Relaxed surfaces of MnTiO4 (P21212)

Miller indices refer to the conventional cell with roughly a = 4.8 Å, b = 4.5 Å, c = 5.4 Å. A slab's termination, or an adsorbate's site, needn't be the most stable one. Unless it was free, the lattice is the bulk crystal's, which may come from another functional.

A (011) slab (12 Mn, 48 O and 12 Ti atoms), relaxed in r2SCAN+U:
72
Lattice="6.9823 0 0 -0.004 9.7517 0 0 0 23.9708" pbc="T T F"
O 0.586 1.501 6.184
O 3.916 3.39 6.151
O 0.582 6.377 6.184
O 3.914 8.266 6.15
O 4.878 0.782 6.78
O 4.876 5.658 6.78
O 1.474 4.003 6.876
O 1.472 8.879 6.875
Ti 6.73 0.118 6.976
Mn 3.175 4.799 6.976
Ti 6.728 4.993 6.976
Mn 3.172 9.675 6.976
Ti 4.435 2.455 7.62
O 6.231 3.194 7.578
Ti 4.433 7.331 7.619
O 6.229 8.071 7.577
O 2.66 1.591 7.712
Mn 0.961 2.424 7.742
O 2.657 6.467 7.711
Mn 0.959 7.3 7.742
O 3.664 4.059 8.512
O 3.662 8.935 8.512
O 0.152 0.86 8.577
O 0.15 5.736 8.577
O 1.181 3.3 9.507
O 1.179 8.175 9.507
O 4.71 1.635 9.559
O 4.708 6.51 9.559
Ti 3.921 0.064 10.308
O 5.702 4.032 10.32
Mn 0.408 4.867 10.301
Ti 3.919 4.94 10.308
O 5.7 8.907 10.319
Mn 0.406 9.742 10.301
O 2.13 0.801 10.354
O 2.128 5.677 10.354
O 3.456 3.243 11.119
O 3.455 8.12 11.118
O 6.867 1.593 11.165
Mn 5.169 2.43 11.17
Ti 1.655 2.501 11.168
O 6.865 6.469 11.165
Mn 5.168 7.306 11.17
Ti 1.654 7.377 11.169
O 0.877 4.074 11.915
O 0.874 8.949 11.914
O 4.408 0.871 11.967
O 4.406 5.747 11.967
O 5.435 3.295 12.899
O 5.432 8.17 12.899
O 1.924 1.624 12.96
O 1.922 6.5 12.96
Mn 4.614 4.865 13.73
Mn 4.612 9.741 13.73
O 2.929 4.031 13.766
O 2.927 8.907 13.765
Ti 1.142 0.021 13.854
O 6.335 0.758 13.9
Ti 1.141 4.897 13.853
O 6.334 5.634 13.9
Mn 2.406 2.365 14.496
Ti 5.833 2.561 14.502
Mn 2.405 7.24 14.496
Ti 5.832 7.437 14.502
O 4.105 1.567 14.611
O 4.103 6.443 14.611
O 0.708 3.224 14.691
O 0.706 8.1 14.691
O 1.668 0.957 15.32
O 5.002 3.947 15.292
O 1.666 5.833 15.319
O 4.999 8.823 15.291

A (011) slab with H added as an adsorbate (1 H, 12 Mn, 48 O and 12 Ti atoms, net moment 1 μB), relaxed in r2SCAN+U with the first 24 atoms held:
73
Lattice="6.9823 0 0 -0.004 9.7517 0 0 0 23.9708" pbc="T T F"
O 0.586 1.501 6.184
O 3.916 3.39 6.151
O 0.582 6.377 6.184
O 3.914 8.266 6.15
O 4.878 0.782 6.78
O 4.876 5.658 6.78
O 1.474 4.003 6.876
O 1.472 8.879 6.875
Ti 6.73 0.118 6.976
Mn 3.175 4.799 6.976
Ti 6.728 4.993 6.976
Mn 3.172 9.675 6.976
Ti 4.435 2.455 7.62
O 6.231 3.194 7.578
Ti 4.433 7.331 7.619
O 6.229 8.071 7.577
O 2.66 1.591 7.712
Mn 0.961 2.424 7.742
O 2.657 6.467 7.711
Mn 0.959 7.3 7.742
O 3.664 4.059 8.512
O 3.662 8.935 8.512
O 0.152 0.86 8.577
O 0.15 5.736 8.577
O 1.18 3.298 9.522
O 4.716 6.522 9.517
O 1.175 8.174 9.514
O 4.701 1.66 9.576
Ti 3.921 0.075 10.296
O 5.702 4.029 10.347
Mn 0.405 4.867 10.312
Ti 3.926 4.951 10.297
O 5.701 8.934 10.303
Mn 0.401 9.749 10.303
O 2.127 0.81 10.362
O 2.119 5.675 10.357
Mn 5.161 7.312 11.129
O 3.447 8.13 11.099
O 6.862 1.595 11.18
Mn 5.162 2.432 11.201
Ti 1.659 2.503 11.179
O 3.452 3.263 11.162
O 6.861 6.468 11.172
Ti 1.657 7.37 11.166
O 0.871 4.074 11.944
O 4.403 5.806 11.88
O 0.866 8.939 11.917
O 4.398 0.859 11.975
O 5.414 8.144 12.893
O 1.906 1.594 12.973
O 5.409 3.263 12.98
O 1.915 6.446 12.982
Mn 4.563 4.863 13.728
Mn 4.591 9.704 13.722
O 2.921 8.861 13.759
Ti 1.156 9.715 13.841
O 6.331 0.725 13.891
O 2.908 3.97 13.909
Ti 1.121 4.856 13.885
O 6.318 5.562 14.068
Mn 2.379 2.305 14.525
Ti 5.858 2.429 14.516
Mn 2.385 7.198 14.521
Ti 5.807 7.411 14.493
O 4.086 1.527 14.613
O 0.681 3.164 14.717
O 4.078 6.433 14.664
O 0.682 8.063 14.685
O 1.641 0.881 15.33
O 4.998 8.811 15.288
O 1.648 5.806 15.357
O 5.166 3.556 15.849
H 5.757 4.141 16.334

A (011) slab with H added as an adsorbate (1 H, 12 Mn, 48 O and 12 Ti atoms, net moment 1 μB), relaxed in r2SCAN+U with the first 24 atoms held:
73
Lattice="6.9823 0 0 -0.004 9.7517 0 0 0 23.9708" pbc="T T F"
O 0.586 1.501 6.184
O 3.916 3.39 6.151
O 0.582 6.377 6.184
O 3.914 8.266 6.15
O 4.878 0.782 6.78
O 4.876 5.658 6.78
O 1.474 4.003 6.876
O 1.472 8.879 6.875
Ti 6.73 0.118 6.976
Mn 3.175 4.799 6.976
Ti 6.728 4.993 6.976
Mn 3.172 9.675 6.976
Ti 4.435 2.455 7.62
O 6.231 3.194 7.578
Ti 4.433 7.331 7.619
O 6.229 8.071 7.577
O 2.66 1.591 7.712
Mn 0.961 2.424 7.742
O 2.657 6.467 7.711
Mn 0.959 7.3 7.742
O 3.664 4.059 8.512
O 3.662 8.935 8.512
O 0.152 0.86 8.577
O 0.15 5.736 8.577
O 1.179 3.289 9.514
O 1.179 8.18 9.493
O 4.707 1.632 9.568
O 4.708 6.505 9.557
Ti 3.9 0.059 10.296
O 2.132 0.796 10.329
O 5.703 4.021 10.327
Mn 0.421 4.839 10.288
Ti 3.911 4.926 10.313
O 5.696 8.911 10.317
Mn 0.404 9.749 10.295
O 2.132 5.669 10.355
O 3.462 3.243 11.129
Mn 5.171 7.302 11.149
Ti 1.635 7.387 11.146
O 3.459 8.12 11.116
O 6.856 1.588 11.157
Mn 5.178 2.424 11.169
Ti 1.672 2.467 11.247
O 6.867 6.468 11.156
O 0.877 4.078 11.925
O 0.877 8.95 11.902
O 4.404 0.87 11.993
O 4.413 5.748 11.969
O 1.895 1.63 12.922
O 5.42 3.273 12.928
O 1.941 6.532 12.948
O 5.461 8.189 12.893
Mn 4.612 4.882 13.735
Mn 4.68 9.706 13.669
Ti 1.209 0.128 13.841
O 2.931 4.078 13.764
Ti 1.167 4.944 13.811
O 2.968 8.946 13.769
O 6.346 0.809 13.877
O 6.339 5.65 13.894
Ti 5.957 2.619 14.517
Mn 2.42 7.277 14.479
Ti 5.894 7.441 14.501
O 4.128 6.472 14.607
Mn 2.414 2.49 14.68
O 0.732 8.14 14.658
O 0.681 3.346 14.786
O 4.163 1.476 14.866
O 4.977 3.929 15.292
O 1.674 5.881 15.303
O 5.045 8.835 15.285
O 1.647 0.987 15.383
H 4.081 0.926 15.666

A (011) slab with H added as an adsorbate (1 H, 12 Mn, 48 O and 12 Ti atoms, net moment 1 μB), relaxed in r2SCAN+U with the first 24 atoms held:
73
Lattice="6.9823 0 0 -0.004 9.7517 0 0 0 23.9708" pbc="T T F"
O 0.586 1.501 6.184
O 3.916 3.39 6.151
O 0.582 6.377 6.184
O 3.914 8.266 6.15
O 4.878 0.782 6.78
O 4.876 5.658 6.78
O 1.474 4.003 6.876
O 1.472 8.879 6.875
Ti 6.73 0.118 6.976
Mn 3.175 4.799 6.976
Ti 6.728 4.993 6.976
Mn 3.172 9.675 6.976
Ti 4.435 2.455 7.62
O 6.231 3.194 7.578
Ti 4.433 7.331 7.619
O 6.229 8.071 7.577
O 2.66 1.591 7.712
Mn 0.961 2.424 7.742
O 2.657 6.467 7.711
Mn 0.959 7.3 7.742
O 3.664 4.059 8.512
O 3.662 8.935 8.512
O 0.152 0.86 8.577
O 0.15 5.736 8.577
O 1.182 3.299 9.503
O 1.175 8.175 9.505
O 4.712 1.631 9.554
O 4.704 6.509 9.568
Ti 3.925 0.053 10.307
O 5.7 4.032 10.315
Mn 0.406 4.871 10.291
Ti 3.905 4.943 10.31
O 2.127 5.672 10.327
O 5.703 8.903 10.328
Mn 0.412 9.731 10.298
O 2.135 0.798 10.361
O 3.458 3.239 11.121
O 3.462 8.124 11.124
O 6.869 1.592 11.161
Mn 5.173 2.428 11.152
Ti 1.655 2.497 11.154
O 6.858 6.466 11.153
Mn 5.173 7.299 11.177
Ti 1.666 7.373 11.201
O 0.881 4.068 11.91
O 0.881 8.959 11.929
O 4.41 0.869 11.968
O 4.403 5.746 11.986
O 5.45 3.301 12.885
O 1.915 6.53 12.89
O 5.447 8.16 12.92
O 1.863 1.692 13.006
Ti 1.234 5.077 13.709
Mn 4.623 9.707 13.714
O 2.952 4.048 13.788
Mn 4.646 4.896 13.755
O 2.936 8.935 13.779
Ti 1.163 0 13.879
O 6.351 0.757 13.917
O 6.363 5.649 13.872
Mn 2.462 2.368 14.513
Ti 5.78 2.532 14.454
Ti 5.869 7.434 14.539
O 4.1 1.561 14.583
O 4.199 6.415 14.725
Mn 2.477 7.311 14.734
O 0.694 8.159 14.794
O 0.712 3.3 14.879
O 1.7 0.99 15.345
O 5.049 3.924 15.314
O 1.645 5.787 15.342
O 4.976 8.824 15.291
H 0.726 3.78 15.723

A (011) slab with H added as an adsorbate (1 H, 12 Mn, 48 O and 12 Ti atoms, net moment 1 μB), relaxed in r2SCAN+U with the first 24 atoms held:
73
Lattice="6.9823 0 0 -0.004 9.7517 0 0 0 23.9708" pbc="T T F"
O 0.586 1.501 6.184
O 3.916 3.39 6.151
O 0.582 6.377 6.184
O 3.914 8.266 6.15
O 4.878 0.782 6.78
O 4.876 5.658 6.78
O 1.474 4.003 6.876
O 1.472 8.879 6.875
Ti 6.73 0.118 6.976
Mn 3.175 4.799 6.976
Ti 6.728 4.993 6.976
Mn 3.172 9.675 6.976
Ti 4.435 2.455 7.62
O 6.231 3.194 7.578
Ti 4.433 7.331 7.619
O 6.229 8.071 7.577
O 2.66 1.591 7.712
Mn 0.961 2.424 7.742
O 2.657 6.467 7.711
Mn 0.959 7.3 7.742
O 3.664 4.059 8.512
O 3.662 8.935 8.512
O 0.152 0.86 8.577
O 0.15 5.736 8.577
O 1.178 3.291 9.517
O 1.18 8.185 9.486
O 4.704 1.632 9.563
O 4.712 6.505 9.56
Mn 0.405 0.003 10.298
Ti 3.92 0.059 10.312
O 2.132 0.801 10.338
O 5.705 4.024 10.325
Mn 0.421 4.841 10.282
Ti 3.916 4.932 10.307
O 5.701 8.909 10.318
O 2.135 5.668 10.355
O 3.459 3.244 11.13
Ti 1.639 7.403 11.123
O 3.461 8.115 11.116
O 6.854 1.59 11.152
Ti 1.682 2.449 11.245
Mn 5.171 2.425 11.167
O 6.875 6.469 11.158
Mn 5.176 7.301 11.164
O 0.882 4.086 11.929
O 0.887 8.946 11.901
O 4.401 0.871 11.984
O 4.419 5.743 11.975
O 5.442 3.284 12.915
O 1.96 6.531 12.948
O 5.459 8.175 12.89
O 1.828 1.679 12.956
Mn 4.629 4.885 13.736
Ti 1.2 4.975 13.709
Mn 4.661 9.727 13.737
O 2.933 4.062 13.781
O 2.967 8.933 13.78
Ti 1.218 0.12 13.868
O 6.375 0.775 13.891
O 6.364 5.623 13.895
Ti 5.769 2.524 14.508
Mn 2.427 7.27 14.505
Ti 5.898 7.443 14.483
O 4.136 6.46 14.615
O 4.19 1.516 14.712
Mn 2.506 2.431 14.702
O 0.746 8.124 14.671
O 0.681 3.356 15
O 4.997 3.953 15.312
O 1.667 5.845 15.285
O 5.059 8.806 15.295
O 1.693 0.962 15.396
H 0.613 3.846 15.833

A (011) slab with H added as an adsorbate (1 H, 12 Mn, 48 O and 12 Ti atoms, net moment 1 μB), relaxed in r2SCAN+U with the first 24 atoms held:
73
Lattice="6.9823 0 0 -0.004 9.7517 0 0 0 23.9708" pbc="T T F"
O 0.586 1.501 6.184
O 3.916 3.39 6.151
O 0.582 6.377 6.184
O 3.914 8.266 6.15
O 4.878 0.782 6.78
O 4.876 5.658 6.78
O 1.474 4.003 6.876
O 1.472 8.879 6.875
Ti 6.73 0.118 6.976
Mn 3.175 4.799 6.976
Ti 6.728 4.993 6.976
Mn 3.172 9.675 6.976
Ti 4.435 2.455 7.62
O 6.231 3.194 7.578
Ti 4.433 7.331 7.619
O 6.229 8.071 7.577
O 2.66 1.591 7.712
Mn 0.961 2.424 7.742
O 2.657 6.467 7.711
Mn 0.959 7.3 7.742
O 3.664 4.059 8.512
O 3.662 8.935 8.512
O 0.152 0.86 8.577
O 0.15 5.736 8.577
O 1.182 3.295 9.496
O 1.177 8.168 9.507
O 4.711 1.633 9.563
O 4.702 6.516 9.569
Ti 3.914 0.059 10.306
O 5.703 4.03 10.312
Mn 0.403 4.865 10.288
Ti 3.934 4.931 10.311
O 2.133 5.663 10.312
O 5.703 8.908 10.322
Mn 0.418 9.72 10.264
O 2.134 0.787 10.358
O 3.461 3.243 11.125
O 6.856 6.467 11.145
O 3.455 8.129 11.137
O 6.874 1.584 11.16
Mn 5.177 2.428 11.17
Ti 1.642 2.516 11.157
Ti 1.697 7.281 11.225
Mn 5.173 7.311 11.175
O 0.879 4.064 11.894
O 0.87 8.946 11.924
O 4.419 0.88 11.976
O 4.406 5.757 11.978
O 5.454 3.321 12.894
O 1.888 6.502 12.899
O 5.432 8.199 12.926
O 1.923 1.633 12.98
Mn 4.629 0.032 13.739
Mn 4.658 4.91 13.749
Ti 1.091 9.696 13.651
O 2.959 4.061 13.771
O 2.921 9.01 13.822
O 6.383 0.79 13.916
Ti 1.19 5.022 13.867
O 6.356 5.688 13.879
Mn 2.436 2.441 14.463
Ti 5.891 2.611 14.488
Ti 5.839 7.472 14.537
O 4.124 1.617 14.629
O 0.751 3.246 14.667
O 4.186 6.448 14.702
Mn 2.469 7.343 14.689
O 0.694 8.206 14.739
O 5.06 3.976 15.301
O 4.975 8.873 15.312
O 1.705 1.011 15.449
O 1.658 5.851 15.378
H 2.438 0.517 15.836

A (011) slab with H added as an adsorbate (1 H, 12 Mn, 48 O and 12 Ti atoms, net moment 1 μB), relaxed in r2SCAN+U with the first 24 atoms held:
73
Lattice="6.9823 0 0 -0.004 9.7517 0 0 0 23.9708" pbc="T T F"
O 0.586 1.501 6.184
O 3.916 3.39 6.151
O 0.582 6.377 6.184
O 3.914 8.266 6.15
O 4.878 0.782 6.78
O 4.876 5.658 6.78
O 1.474 4.003 6.876
O 1.472 8.879 6.875
Ti 6.73 0.118 6.976
Mn 3.175 4.799 6.976
Ti 6.728 4.993 6.976
Mn 3.172 9.675 6.976
Ti 4.435 2.455 7.62
O 6.231 3.194 7.578
Ti 4.433 7.331 7.619
O 6.229 8.071 7.577
O 2.66 1.591 7.712
Mn 0.961 2.424 7.742
O 2.657 6.467 7.711
Mn 0.959 7.3 7.742
O 3.664 4.059 8.512
O 3.662 8.935 8.512
O 0.152 0.86 8.577
O 0.15 5.736 8.577
O 1.178 3.292 9.512
O 1.18 8.174 9.494
O 4.703 1.637 9.562
O 4.708 6.505 9.566
Ti 3.902 0.062 10.307
O 2.13 0.796 10.324
O 5.703 4.032 10.326
Mn 0.423 4.841 10.29
Ti 3.905 4.92 10.29
O 5.697 8.906 10.311
Mn 0.407 9.746 10.29
O 2.139 5.665 10.353
O 6.854 1.591 11.15
O 3.463 3.255 11.132
O 3.459 8.118 11.118
Mn 5.172 2.429 11.16
Ti 1.669 2.46 11.249
O 6.867 6.468 11.163
Mn 5.177 7.315 11.155
Ti 1.637 7.385 11.152
O 0.884 4.082 11.932
O 0.885 8.941 11.896
O 4.399 0.88 11.978
O 4.417 5.744 11.993
O 1.885 1.633 12.911
O 5.446 3.309 12.918
O 5.449 8.213 12.874
O 1.933 6.501 12.953
Mn 4.646 0.022 13.736
Mn 4.617 4.933 13.691
Ti 1.272 0.114 13.846
O 6.382 0.802 13.833
O 2.964 4.074 13.804
Ti 1.17 4.883 13.827
O 2.98 8.935 13.77
O 6.34 5.644 13.945
Ti 5.928 2.482 14.434
Mn 2.407 7.257 14.481
Ti 5.9 7.492 14.454
O 4.13 6.48 14.599
O 0.742 8.133 14.648
O 4.225 1.592 14.706
Mn 2.481 2.452 14.712
O 0.665 3.294 14.79
O 1.669 5.863 15.31
O 5.068 8.849 15.285
O 1.686 0.948 15.381
O 4.98 3.993 15.407
H 5.561 4.567 15.92

A (011) slab with H added as an adsorbate (1 H, 12 Mn, 48 O and 12 Ti atoms, net moment 1 μB), relaxed in r2SCAN+U with the first 24 atoms held:
73
Lattice="6.9823 0 0 -0.004 9.7517 0 0 0 23.9708" pbc="T T F"
O 0.586 1.501 6.184
O 3.916 3.39 6.151
O 0.582 6.377 6.184
O 3.914 8.266 6.15
O 4.878 0.782 6.78
O 4.876 5.658 6.78
O 1.474 4.003 6.876
O 1.472 8.879 6.875
Ti 6.73 0.118 6.976
Mn 3.175 4.799 6.976
Ti 6.728 4.993 6.976
Mn 3.172 9.675 6.976
Ti 4.435 2.455 7.62
O 6.231 3.194 7.578
Ti 4.433 7.331 7.619
O 6.229 8.071 7.577
O 2.66 1.591 7.712
Mn 0.961 2.424 7.742
O 2.657 6.467 7.711
Mn 0.959 7.3 7.742
O 3.664 4.059 8.512
O 3.662 8.935 8.512
O 0.152 0.86 8.577
O 0.15 5.736 8.577
O 1.184 3.298 9.517
O 4.696 6.504 9.545
O 1.181 8.183 9.509
O 4.712 1.645 9.556
Mn 0.41 0 10.306
Ti 3.924 0.062 10.307
O 5.702 4.045 10.325
Mn 0.413 4.866 10.301
Ti 3.908 4.948 10.28
O 5.702 8.909 10.311
O 2.132 0.811 10.364
O 2.131 5.681 10.359
O 3.453 3.258 11.119
O 3.463 8.125 11.125
O 6.865 1.602 11.175
Mn 5.163 2.445 11.162
Ti 1.66 2.501 11.187
O 6.874 6.466 11.155
Mn 5.191 7.3 11.167
Ti 1.657 7.401 11.173
O 0.87 4.079 11.928
O 0.88 8.966 11.915
O 4.393 0.901 11.954
O 4.402 5.74 11.983
O 5.501 8.116 12.829
O 5.401 3.314 12.925
O 1.951 1.67 13.006
O 1.879 6.508 12.967
Mn 4.554 0.032 13.707
Mn 4.588 4.937 13.702
O 2.926 4.079 13.811
O 2.858 8.88 13.766
Ti 1.18 0.053 13.899
O 6.38 0.853 13.906
Ti 1.112 4.907 13.851
O 6.306 5.646 13.941
Ti 5.831 2.496 14.467
Mn 2.354 7.253 14.503
Ti 5.823 7.502 14.461
Mn 2.399 2.429 14.558
O 4.078 6.482 14.593
O 0.658 3.261 14.734
O 0.683 8.133 14.729
O 4.096 1.794 14.785
O 1.617 5.837 15.333
O 4.982 8.853 15.269
O 1.687 0.981 15.365
O 5.008 4.091 15.435
H 5.614 4.689 15.886

A (011) slab with H added as an adsorbate (1 H, 12 Mn, 48 O and 12 Ti atoms, net moment 1 μB), relaxed in r2SCAN+U with the first 24 atoms held:
73
Lattice="6.9823 0 0 -0.004 9.7517 0 0 0 23.9708" pbc="T T F"
O 0.586 1.501 6.184
O 3.916 3.39 6.151
O 0.582 6.377 6.184
O 3.914 8.266 6.15
O 4.878 0.782 6.78
O 4.876 5.658 6.78
O 1.474 4.003 6.876
O 1.472 8.879 6.875
Ti 6.73 0.118 6.976
Mn 3.175 4.799 6.976
Ti 6.728 4.993 6.976
Mn 3.172 9.675 6.976
Ti 4.435 2.455 7.62
O 6.231 3.194 7.578
Ti 4.433 7.331 7.619
O 6.229 8.071 7.577
O 2.66 1.591 7.712
Mn 0.961 2.424 7.742
O 2.657 6.467 7.711
Mn 0.959 7.3 7.742
O 3.664 4.059 8.512
O 3.662 8.935 8.512
O 0.152 0.86 8.577
O 0.15 5.736 8.577
O 4.655 1.577 9.437
O 1.188 3.332 9.513
O 1.193 8.188 9.507
O 4.718 6.531 9.586
Mn 0.441 0.016 10.309
Ti 3.977 0.122 10.253
O 5.73 4.095 10.339
Mn 0.424 4.913 10.319
Ti 3.96 4.914 10.303
O 5.722 8.922 10.332
O 2.148 0.831 10.357
O 2.156 5.704 10.374
Ti 1.694 2.531 11.136
O 3.468 3.28 11.145
Ti 1.713 7.407 11.14
O 3.47 8.123 11.13
O 6.928 1.599 11.179
Mn 5.235 2.453 11.223
O 6.884 6.501 11.192
Mn 5.18 7.334 11.18
O 0.907 8.984 11.935
O 4.41 0.868 12.002
O 0.888 4.114 11.951
O 4.429 5.763 12.035
O 5.438 8.245 12.91
O 1.945 1.694 12.986
O 1.926 6.541 12.989
O 5.449 3.416 13.063
Mn 4.616 0.065 13.704
Ti 1.2 0.061 13.8
O 2.948 4.098 13.849
Ti 1.147 4.944 13.823
Mn 4.614 4.981 13.764
O 2.945 8.964 13.785
O 6.351 0.861 13.864
O 6.328 5.695 14.031
Mn 2.408 2.415 14.533
Ti 5.892 2.539 14.52
Mn 2.39 7.293 14.525
Ti 5.841 7.555 14.519
O 4.119 1.651 14.647
O 4.1 6.543 14.664
O 0.715 8.181 14.705
O 0.698 3.288 14.758
O 1.661 1.001 15.319
O 1.649 5.892 15.334
O 5.036 8.927 15.314
O 4.97 4.029 15.514
H 5.528 4.608 16.045

A (011) slab with H added as an adsorbate (1 H, 12 Mn, 48 O and 12 Ti atoms, net moment 1 μB), relaxed in r2SCAN+U with the first 24 atoms held:
73
Lattice="6.9823 0 0 -0.004 9.7517 0 0 0 23.9708" pbc="T T F"
O 0.586 1.501 6.184
O 3.916 3.39 6.151
O 0.582 6.377 6.184
O 3.914 8.266 6.15
O 4.878 0.782 6.78
O 4.876 5.658 6.78
O 1.474 4.003 6.876
O 1.472 8.879 6.875
Ti 6.73 0.118 6.976
Mn 3.175 4.799 6.976
Ti 6.728 4.993 6.976
Mn 3.172 9.675 6.976
Ti 4.435 2.455 7.62
O 6.231 3.194 7.578
Ti 4.433 7.331 7.619
O 6.229 8.071 7.577
O 2.66 1.591 7.712
Mn 0.961 2.424 7.742
O 2.657 6.467 7.711
Mn 0.959 7.3 7.742
O 3.664 4.059 8.512
O 3.662 8.935 8.512
O 0.152 0.86 8.577
O 0.15 5.736 8.577
O 1.179 3.285 9.513
O 1.182 8.177 9.497
O 4.706 1.636 9.567
O 4.708 6.515 9.559
Mn 0.408 0.004 10.271
Ti 3.909 0.07 10.309
O 2.128 0.794 10.327
O 5.708 4.025 10.32
Mn 0.418 4.837 10.288
Ti 3.949 4.926 10.308
O 2.138 5.667 10.341
O 5.7 8.916 10.315
O 3.463 3.249 11.13
Ti 1.664 7.327 11.128
O 3.452 8.123 11.124
O 6.858 1.582 11.152
Mn 5.174 2.423 11.182
Ti 1.677 2.479 11.245
O 6.871 6.471 11.151
Mn 5.173 7.316 11.166
O 0.882 4.075 11.918
O 0.875 8.945 11.906
O 4.405 0.88 11.984
O 4.417 5.755 11.962
O 1.875 1.604 12.918
O 5.448 3.301 12.914
O 1.927 6.52 12.945
O 5.442 8.203 12.897
Ti 1.139 0.053 13.612
Mn 4.625 4.897 13.732
Mn 4.649 0.023 13.76
O 2.943 4.072 13.765
O 2.937 8.985 13.815
O 6.388 0.79 13.898
Ti 1.154 4.897 13.856
O 6.348 5.66 13.895
Ti 5.868 2.602 14.529
Mn 2.405 7.272 14.474
Ti 5.874 7.463 14.488
O 4.117 6.481 14.597
O 0.732 8.155 14.647
O 4.192 1.565 14.726
Mn 2.498 2.471 14.681
O 0.716 3.267 14.759
O 4.996 3.982 15.298
O 1.67 5.876 15.31
O 5.031 8.837 15.308
O 1.689 0.946 15.485
H 2.369 0.4 15.898

A (011) slab (12 Mn, 48 O and 12 Ti atoms), relaxed in r2SCAN+U with the first 24 atoms held:
72
Lattice="6.9823 0 0 -0.004 9.7517 0 0 0 23.9708" pbc="T T F"
O 0.586 1.501 6.184
O 3.916 3.39 6.151
O 0.582 6.377 6.184
O 3.914 8.266 6.15
O 4.878 0.782 6.78
O 4.876 5.658 6.78
O 1.474 4.003 6.876
O 1.472 8.879 6.875
Ti 6.73 0.118 6.976
Mn 3.175 4.799 6.976
Ti 6.728 4.993 6.976
Mn 3.172 9.675 6.976
Ti 4.435 2.455 7.62
O 6.231 3.194 7.578
Ti 4.433 7.331 7.619
O 6.229 8.071 7.577
O 2.66 1.591 7.712
Mn 0.961 2.424 7.742
O 2.657 6.467 7.711
Mn 0.959 7.3 7.742
O 3.664 4.059 8.512
O 3.662 8.935 8.512
O 0.152 0.86 8.577
O 0.15 5.736 8.577
O 1.177 3.287 9.51
O 1.185 8.172 9.497
O 4.705 1.636 9.569
O 4.706 6.517 9.563
Mn 0.409 0 10.265
Ti 3.91 0.071 10.312
O 2.129 0.792 10.32
O 5.709 4.025 10.32
Mn 0.417 4.837 10.289
Ti 3.953 4.925 10.308
O 2.139 5.664 10.343
O 5.7 8.913 10.314
O 3.464 3.25 11.131
Ti 1.667 7.319 11.13
O 3.45 8.125 11.137
O 6.858 1.578 11.151
Mn 5.175 2.421 11.185
Ti 1.679 2.481 11.237
O 6.871 6.47 11.154
Mn 5.172 7.317 11.17
O 0.884 4.076 11.92
O 0.873 8.938 11.893
O 4.411 0.879 11.988
O 4.414 5.755 11.965
O 1.881 1.603 12.893
O 5.446 3.307 12.916
O 5.439 8.203 12.902
O 1.932 6.523 12.962
Ti 1.124 0.049 13.591
Mn 4.618 4.9 13.736
Mn 4.658 0.026 13.78
O 2.936 4.058 13.788
O 6.402 0.8 13.915
Ti 1.161 4.888 13.862
O 6.348 5.651 13.896
O 2.936 9.022 13.861
Ti 5.857 2.617 14.536
Mn 2.395 7.278 14.499
Ti 5.872 7.455 14.49
O 4.112 6.486 14.602
O 0.725 8.155 14.63
O 4.209 1.568 14.721
Mn 2.487 2.423 14.676
O 0.712 3.251 14.785
O 4.994 3.995 15.306
O 1.662 5.879 15.319
O 5.057 8.841 15.31
O 1.748 0.914 15.389
